Relaxed surfaces of CrGeSbO6 (P42nm)

Miller indices refer to the conventional cell with roughly a = 4.6 Å, c = 9.1 Å. A slab's termination, or an adsorbate's site, needn't be the most stable one. Unless it was free, the lattice is the bulk crystal's, which may come from another functional.

A (201) slab (20 Cr, 20 Ge, 120 O and 20 Sb atoms), relaxed in r2SCAN+U with the first 74 atoms held:
180
Lattice="9.0721 0 0 0 18.5484 0 0 0 26.6469" pbc="T T F"
O 3.184 7.705 11.115
O 7.72 7.705 11.115
O 0.862 9.222 11.238
O 5.398 9.222 11.238
Ge 2.268 3.122 11.326
Ge 6.804 3.122 11.326
O 3.668 15.562 11.423
O 8.204 15.562 11.423
O 1.352 17.086 11.538
O 5.888 17.086 11.538
Cr 0 10.937 11.694
Cr 4.536 10.937 11.694
O 3.13 4.729 11.81
O 7.666 4.729 11.81
O 0.868 6.418 11.939
O 5.404 6.418 11.939
Sb 2.268 0.208 12.061
Sb 6.804 0.208 12.061
O 3.62 12.619 12.214
O 8.157 12.619 12.214
O 1.406 14.137 12.337
O 5.942 14.137 12.337
Ge 0 8.036 12.426
Ge 4.536 8.036 12.426
O 3.136 1.928 12.523
O 7.672 1.928 12.523
O 0.916 3.452 12.638
O 5.452 3.452 12.638
Cr 2.268 15.852 12.794
Cr 6.804 15.852 12.794
O 3.674 9.644 12.909
O 8.21 9.644 12.909
O 1.4 11.332 13.038
O 5.936 11.332 13.038
Sb 0 5.123 13.161
Sb 4.536 5.123 13.161
O 3.184 17.534 13.314
O 7.72 17.534 13.314
O 0.862 0.503 13.437
O 5.398 0.503 13.437
Ge 2.268 12.95 13.526
Ge 6.804 12.95 13.526
O 3.668 6.842 13.622
O 8.204 6.842 13.622
O 1.352 8.366 13.737
O 5.888 8.366 13.737
Cr 0 2.218 13.893
Cr 4.536 2.218 13.893
O 3.13 14.558 14.009
O 7.666 14.558 14.009
O 0.868 16.246 14.138
O 5.404 16.246 14.138
Sb 2.268 10.037 14.26
Sb 6.804 10.037 14.26
O 3.62 3.9 14.413
O 8.157 3.9 14.413
O 1.406 5.417 14.537
O 5.942 5.417 14.537
Ge 0 17.865 14.625
Ge 4.536 17.865 14.625
O 3.136 11.757 14.722
O 7.672 11.757 14.722
O 0.916 13.281 14.837
O 5.452 13.281 14.837
Cr 2.268 7.132 14.993
Cr 6.804 7.132 14.993
O 3.674 0.924 15.109
O 8.21 0.924 15.109
O 1.4 2.612 15.238
O 5.936 2.612 15.238
Sb 0 14.952 15.36
Sb 4.536 14.952 15.36
O 3.184 8.814 15.513
O 7.72 8.814 15.513
O 1.672 15.918 7.027
O 6.209 15.918 7.027
O 3.306 0.592 7.838
O 7.842 0.592 7.838
Sb 2.365 17.51 7.821
Sb 6.901 17.51 7.821
O 1.618 12.939 7.861
O 6.154 12.939 7.861
O 0.658 2.505 8.072
O 5.194 2.505 8.072
Cr 2.256 14.602 8.423
Cr 6.792 14.602 8.423
O 1.533 10.211 8.524
O 6.069 10.211 8.524
O 3.516 5.566 8.909
O 8.052 5.566 8.909
O 3.371 16.274 8.913
O 7.907 16.274 8.913
Sb 4.475 3.989 8.962
Sb 9.011 3.989 8.962
Ge 2.119 11.83 9.148
Ge 6.655 11.83 9.148
O 0.927 17.924 9.057
O 5.463 17.924 9.057
O 1.57 7.287 9.222
O 6.106 7.287 9.222
Cr 4.492 1.079 9.375
Cr 9.028 1.079 9.375
O 3.249 13.361 9.568
O 7.785 13.361 9.568
O 0.961 15.103 9.772
O 5.497 15.103 9.772
Sb 2.191 8.957 9.864
Sb 6.727 8.957 9.864
O 3.481 2.697 9.988
O 8.017 2.697 9.988
O 1.385 4.343 10.166
O 5.922 4.343 10.166
O 3.237 10.621 10.226
O 7.774 10.621 10.226
Ge 0.036 16.733 10.271
Ge 4.572 16.733 10.271
Cr 2.299 6.071 10.53
Cr 6.835 6.071 10.53
O 0.946 12.162 10.488
O 5.482 12.162 10.488
O 3.643 18.341 10.633
O 8.179 18.341 10.633
O 1.352 1.507 10.818
O 5.888 1.507 10.818
Sb 0 13.837 10.989
Sb 4.536 13.837 10.989
Ge 2.264 4.23 15.746
Ge 6.8 4.23 15.746
O 0.959 10.289 15.71
O 5.495 10.289 15.71
O 3.624 16.661 15.821
O 8.16 16.661 15.821
O 1.312 18.206 15.985
O 5.848 18.206 15.985
O 3.169 5.845 16.168
O 7.705 5.845 16.168
Cr 0.136 12.009 16.318
Cr 4.672 12.009 16.318
Sb 2.288 1.3 16.423
Sb 6.824 1.3 16.423
O 0.969 7.543 16.41
O 5.505 7.543 16.41
O 3.638 13.694 16.59
O 8.174 13.694 16.59
O 1.318 15.341 16.701
O 5.854 15.341 16.701
Ge 4.406 9.161 16.814
Ge 8.942 9.161 16.814
O 3.197 3.046 16.903
O 7.733 3.046 16.903
O 1.032 4.622 17.112
O 5.568 4.622 17.112
O 3.883 10.729 17.43
O 8.419 10.729 17.43
Cr 2.159 16.944 17.442
Cr 6.695 16.944 17.442
Sb 4.472 6.262 17.554
Sb 9.008 6.262 17.554
O 3.195 0.106 17.698
O 7.731 0.106 17.698
O 1.364 12.64 17.684
O 5.901 12.64 17.684
Ge 2.244 14.112 17.679
Ge 6.78 14.112 17.679
O 0.974 1.752 17.758
O 5.51 1.752 17.758
O 3.828 8.003 18.124
O 8.364 8.003 18.124
Cr 4.501 3.341 18.316
Cr 9.037 3.341 18.316
O 2.837 15.476 18.576
O 7.373 15.476 18.576
Ge 0.057 0.539 18.772
Ge 4.593 0.538 18.772
O 3.89 5.076 18.924
O 8.426 5.076 18.924
O 0.943 17.634 18.869
O 5.479 17.634 18.869
O 3.98 1.969 19.594
O 8.516 1.969 19.594
